Relaxed structures from a DFT study of GaCl3 adsorbed on bare Ru(0001)

They can include metastable forms and reference structures, such as a clean host or a free molecule. Learned potentials proposed many of the starting structures, and made any amorphous part.

A slab (Cl3GaRu64), relaxed in r2SCAN+rVV10 with the first 32 atoms held:
68
Lattice="10.788 0 0 -5.394 9.3427 0 0 0 27" pbc="T T F"
Ru 0 1.557 5
Ru 2.697 1.557 5
Ru 5.394 1.557 5
Ru 8.091 1.557 5
Ru -1.349 3.893 5
Ru 1.349 3.893 5
Ru 4.045 3.893 5
Ru 6.743 3.893 5
Ru -2.697 6.229 5
Ru 0 6.229 5
Ru 2.697 6.229 5
Ru 5.394 6.229 5
Ru -4.045 8.564 5
Ru -1.349 8.564 5
Ru 1.349 8.564 5
Ru 4.045 8.564 5
Ru 1.349 0.779 7.126
Ru 4.045 0.779 7.126
Ru 6.743 0.779 7.126
Ru 9.44 0.779 7.126
Ru 0 3.114 7.126
Ru 2.697 3.114 7.126
Ru 5.394 3.114 7.126
Ru 8.091 3.114 7.126
Ru -1.349 5.45 7.126
Ru 1.349 5.45 7.126
Ru 4.045 5.45 7.126
Ru 6.743 5.45 7.126
Ru -2.697 7.786 7.126
Ru 0 7.786 7.126
Ru 2.697 7.786 7.126
Ru 5.394 7.786 7.126
Ru -1.343 3.885 9.231
Ru 1.356 3.878 9.25
Ru 4.046 3.886 9.246
Ru 6.751 3.884 9.235
Ru 0.004 6.224 9.229
Ru 2.706 6.224 9.242
Ru 5.396 6.23 9.228
Ru 1.359 8.569 9.248
Ru 8.101 1.542 9.261
Ru -0.001 1.553 9.253
Ru 2.709 1.558 9.253
Ru 5.407 1.553 9.253
Ru -2.689 6.22 9.261
Ru -4.045 8.553 9.252
Ru -1.344 8.561 9.252
Ru 4.057 8.57 9.258
Ru 1.352 0.776 11.309
Ru 4.043 0.792 11.307
Ru 6.758 0.817 11.294
Ru 9.44 0.795 11.296
Ru -0.011 3.12 11.286
Ru 2.707 3.139 11.289
Ru 5.404 3.127 11.29
Ru 8.098 3.106 11.302
Ru -1.317 5.411 11.3
Ru 1.351 5.449 11.307
Ru 4.075 5.428 11.285
Ru 6.677 5.432 11.303
Ru -2.703 7.8 11.348
Ru 0.036 7.77 11.294
Ru 2.702 7.784 11.308
Ru 5.376 7.757 11.291
Cl 2.7 0.045 13.238
Cl 1.357 7.027 13.231
Ga -2.72 5.779 13.301
Cl -2.657 6.067 15.405

A slab (Cl3GaRu64), relaxed in rev-vdW-DF2 with the first 32 atoms held:
68
Lattice="10.8452 0 0 -5.4226 9.3922 0 0 0 27.1431" pbc="T T F"
Ru 0 1.565 5.026
Ru 2.711 1.565 5.026
Ru 5.423 1.565 5.026
Ru 8.134 1.565 5.026
Ru -1.356 3.914 5.026
Ru 1.356 3.914 5.026
Ru 4.066 3.914 5.026
Ru 6.779 3.914 5.026
Ru -2.711 6.262 5.026
Ru 0 6.262 5.026
Ru 2.711 6.262 5.026
Ru 5.423 6.262 5.026
Ru -4.066 8.609 5.026
Ru -1.356 8.609 5.026
Ru 1.356 8.609 5.026
Ru 4.066 8.609 5.026
Ru 1.356 0.783 7.164
Ru 4.066 0.783 7.164
Ru 6.779 0.783 7.164
Ru 9.49 0.783 7.164
Ru 0 3.131 7.164
Ru 2.711 3.131 7.164
Ru 5.423 3.131 7.164
Ru 8.134 3.131 7.164
Ru -1.356 5.479 7.164
Ru 1.356 5.479 7.164
Ru 4.066 5.479 7.164
Ru 6.779 5.479 7.164
Ru -2.711 7.827 7.164
Ru 0 7.827 7.164
Ru 2.711 7.827 7.164
Ru 5.423 7.827 7.164
Ru 0.006 1.562 9.348
Ru 2.714 1.569 9.291
Ru 5.429 1.556 9.305
Ru 8.144 1.568 9.291
Ru -1.353 3.904 9.291
Ru 1.367 3.903 9.291
Ru 4.072 3.909 9.295
Ru 6.788 3.908 9.297
Ru -2.7 6.261 9.305
Ru 0.007 6.258 9.284
Ru 2.713 6.261 9.304
Ru 5.429 6.259 9.295
Ru -4.069 8.606 9.291
Ru -1.348 8.605 9.284
Ru 1.363 8.606 9.284
Ru 4.082 8.605 9.291
Ru 4.09 0.79 11.344
Ru 6.763 0.789 11.344
Ru -1.368 5.49 11.344
Ru 1.377 5.493 11.345
Ru -2.706 7.803 11.344
Ru 2.71 7.801 11.345
Ru 1.452 0.727 11.419
Ru 9.397 0.725 11.424
Ru 5.425 3.122 11.352
Ru 0.004 3.24 11.424
Ru 2.756 3.155 11.351
Ru 8.1 3.151 11.35
Ru 4.066 5.48 11.352
Ru 6.787 5.481 11.352
Ru 0.002 7.826 11.351
Ru 5.424 7.777 11.351
Ga 0.015 1.557 13.367
Cl 1.916 0.46 13.992
Cl 8.97 0.472 14.015
Cl 0.01 3.737 14.015

A slab (Cl3GaRu64), relaxed in vdW-DF2 with the first 32 atoms held:
68
Lattice="11.1785 0 0 -5.5893 9.6809 0 0 0 27.9774" pbc="T T F"
Ru 0 1.613 5.181
Ru 2.795 1.613 5.181
Ru 5.589 1.613 5.181
Ru 8.384 1.613 5.181
Ru -1.398 4.034 5.181
Ru 1.398 4.034 5.181
Ru 4.191 4.034 5.181
Ru 6.987 4.034 5.181
Ru -2.795 6.455 5.181
Ru 0 6.455 5.181
Ru 2.795 6.455 5.181
Ru 5.589 6.455 5.181
Ru -4.191 8.874 5.181
Ru -1.398 8.874 5.181
Ru 1.398 8.874 5.181
Ru 4.191 8.874 5.181
Ru 1.398 0.807 7.384
Ru 4.191 0.807 7.384
Ru 6.987 0.807 7.384
Ru 9.782 0.807 7.384
Ru 0 3.227 7.384
Ru 2.795 3.227 7.384
Ru 5.589 3.227 7.384
Ru 8.384 3.227 7.384
Ru -1.398 5.647 7.384
Ru 1.398 5.647 7.384
Ru 4.191 5.647 7.384
Ru 6.987 5.647 7.384
Ru -2.795 8.068 7.384
Ru 0 8.068 7.384
Ru 2.795 8.068 7.384
Ru 5.589 8.068 7.384
Ru 0.006 1.611 9.645
Ru 2.795 1.616 9.578
Ru 5.595 1.605 9.589
Ru 8.395 1.616 9.577
Ru -1.394 4.023 9.577
Ru 1.406 4.023 9.578
Ru 4.197 4.03 9.581
Ru 6.996 4.029 9.582
Ru -2.784 6.454 9.589
Ru 0.006 6.45 9.569
Ru 2.796 6.453 9.588
Ru 5.595 6.451 9.581
Ru -4.194 8.873 9.578
Ru -1.39 8.87 9.568
Ru 1.404 8.871 9.569
Ru 4.206 8.872 9.578
Ru 4.211 0.813 11.688
Ru 6.974 0.813 11.688
Ru 5.592 3.216 11.697
Ru 8.348 3.248 11.694
Ru 2.84 3.252 11.694
Ru 4.188 5.65 11.697
Ru -1.409 5.655 11.688
Ru 1.417 5.659 11.689
Ru 6.998 5.65 11.697
Ru -2.79 8.048 11.688
Ru 2.795 8.045 11.689
Ru 5.59 8.016 11.694
Ru 0.001 8.067 11.695
Ru 1.493 0.752 11.775
Ru 9.687 0.75 11.777
Ru 0.002 3.337 11.777
Ga 0.014 1.606 13.83
Cl 1.93 0.499 14.556
Cl 9.289 0.509 14.579
Cl 0.012 3.803 14.579

A slab (Cl3GaRu64), relaxed in rev-vdW-DF2 with the first 32 atoms held:
68
Lattice="10.8452 0 0 -5.4226 9.3922 0 0 0 27.1431" pbc="T T F"
Ru 0 1.565 5.026
Ru 2.711 1.565 5.026
Ru 5.423 1.565 5.026
Ru 8.134 1.565 5.026
Ru -1.356 3.914 5.026
Ru 1.356 3.914 5.026
Ru 4.066 3.914 5.026
Ru 6.779 3.914 5.026
Ru -2.711 6.262 5.026
Ru 0 6.262 5.026
Ru 2.711 6.262 5.026
Ru 5.423 6.262 5.026
Ru -4.066 8.609 5.026
Ru -1.356 8.609 5.026
Ru 1.356 8.609 5.026
Ru 4.066 8.609 5.026
Ru 1.356 0.783 7.164
Ru 4.066 0.783 7.164
Ru 6.779 0.783 7.164
Ru 9.49 0.783 7.164
Ru 0 3.131 7.164
Ru 2.711 3.131 7.164
Ru 5.423 3.131 7.164
Ru 8.134 3.131 7.164
Ru -1.356 5.479 7.164
Ru 1.356 5.479 7.164
Ru 4.066 5.479 7.164
Ru 6.779 5.479 7.164
Ru -2.711 7.827 7.164
Ru 0 7.827 7.164
Ru 2.711 7.827 7.164
Ru 5.423 7.827 7.164
Ru 0.01 1.562 9.296
Ru 2.724 1.554 9.298
Ru 5.418 1.564 9.296
Ru 8.14 1.565 9.285
Ru -1.357 3.911 9.288
Ru 1.363 3.92 9.295
Ru 4.079 3.917 9.301
Ru 6.789 3.902 9.29
Ru -2.702 6.261 9.291
Ru 0.018 6.26 9.283
Ru 2.717 6.251 9.302
Ru 5.418 6.265 9.284
Ru -4.066 8.604 9.299
Ru -1.347 8.612 9.295
Ru 1.36 8.604 9.295
Ru 4.079 8.602 9.295
Ru 4.085 5.472 11.349
Ru 5.455 7.8 11.35
Ru 1.37 0.779 11.369
Ru 4.088 0.761 11.352
Ru 6.775 0.78 11.37
Ru 9.47 0.768 11.355
Ru 0.008 3.138 11.365
Ru 2.717 3.131 11.368
Ru 5.436 3.142 11.352
Ru 8.129 3.137 11.367
Ru -1.324 5.504 11.365
Ru 1.35 5.502 11.352
Ru 6.745 5.494 11.371
Ru -2.705 7.813 11.356
Ru -0.029 7.812 11.353
Ru 2.712 7.821 11.369
Cl 1.357 2.346 13.284
Cl 2.722 9.389 13.286
Ga -2.713 4.758 13.389
Cl -2.676 4.689 15.536

A slab (Cl3GaRu64), relaxed in vdW-DF2 with the first 32 atoms held:
68
Lattice="11.1785 0 0 -5.5893 9.6809 0 0 0 27.9774" pbc="T T F"
Ru 0 1.613 5.181
Ru 2.795 1.613 5.181
Ru 5.589 1.613 5.181
Ru 8.384 1.613 5.181
Ru -1.398 4.034 5.181
Ru 1.398 4.034 5.181
Ru 4.191 4.034 5.181
Ru 6.987 4.034 5.181
Ru -2.795 6.455 5.181
Ru 0 6.455 5.181
Ru 2.795 6.455 5.181
Ru 5.589 6.455 5.181
Ru -4.191 8.874 5.181
Ru -1.398 8.874 5.181
Ru 1.398 8.874 5.181
Ru 4.191 8.874 5.181
Ru 1.398 0.807 7.384
Ru 4.191 0.807 7.384
Ru 6.987 0.807 7.384
Ru 9.782 0.807 7.384
Ru 0 3.227 7.384
Ru 2.795 3.227 7.384
Ru 5.589 3.227 7.384
Ru 8.384 3.227 7.384
Ru -1.398 5.647 7.384
Ru 1.398 5.647 7.384
Ru 4.191 5.647 7.384
Ru 6.987 5.647 7.384
Ru -2.795 8.068 7.384
Ru 0 8.068 7.384
Ru 2.795 8.068 7.384
Ru 5.589 8.068 7.384
Ru 0.009 1.609 9.585
Ru 2.806 1.602 9.585
Ru 5.585 1.612 9.584
Ru 8.39 1.614 9.572
Ru -1.399 4.032 9.579
Ru 1.405 4.041 9.579
Ru 4.202 4.037 9.589
Ru 6.998 4.024 9.576
Ru 2.801 6.446 9.591
Ru -2.785 6.452 9.578
Ru 0.017 6.452 9.567
Ru 5.586 6.457 9.569
Ru -4.192 8.871 9.585
Ru -1.388 8.877 9.577
Ru 1.401 8.869 9.58
Ru 4.204 8.866 9.581
Ru 1.414 0.796 11.714
Ru 4.215 0.781 11.695
Ru 6.976 0.808 11.715
Ru 9.763 0.793 11.697
Ru 0.006 3.238 11.706
Ru 2.806 3.231 11.712
Ru 5.6 3.238 11.695
Ru 8.376 3.229 11.717
Ru 4.213 5.639 11.695
Ru -1.357 5.678 11.72
Ru 1.389 5.672 11.695
Ru 6.944 5.666 11.726
Ru 5.627 8.038 11.693
Ru -2.788 8.057 11.698
Ru -0.035 8.052 11.696
Ru 2.797 8.056 11.714
Cl 1.396 2.417 13.739
Cl 2.814 9.677 13.741
Ga -2.797 4.907 13.798
Cl -2.764 4.861 15.997
